Relaxed structures: NiAl3 with Cu on 4 of 8 Ni sites

The cell and atoms relaxed within their starting symmetry. The learned potential PET-MAD chose the sites of any additives.

The crystal (Al24Cu4Ni4), relaxed in r2SCAN:
{"group": "Cc", "cell": {"a": 9.708, "b": 13.023, "c": 8.89, "beta": 123.05}, "sites": [["Al", "4a", 0.0763, 0.4637, 0.0483], ["Al", "4a", 0.0812, 0.0415, 0.5539], ["Al", "4a", 0.1688, 0.2922, 0.9435], ["Al", "4a", 0.1732, 0.2148, 0.4541], ["Al", "4a", 0.2762, 0.4636, 0.4474], ["Al", "4a", 0.2794, 0.0411, 0.9501], ["Al", "4a", 0.2854, 0.3727, 0.7473], ["Al", "4a", 0.2962, 0.1241, 0.2519], ["Al", "4a", 0.4515, 0.1216, 0.7478], ["Al", "4a", 0.4666, 0.3736, 0.253], ["Al", "4a", 0.4696, 0.2105, 0.0508], ["Al", "4a", 0.4749, 0.2874, 0.5519], ["Cu", "4a", 0.0279, 0.0623, 0.2506], ["Cu", "4a", 0.2251, 0.3116, 0.25], ["Ni", "4a", 0.0291, 0.4409, 0.7492], ["Ni", "4a", 0.2184, 0.1901, 0.7501]]}
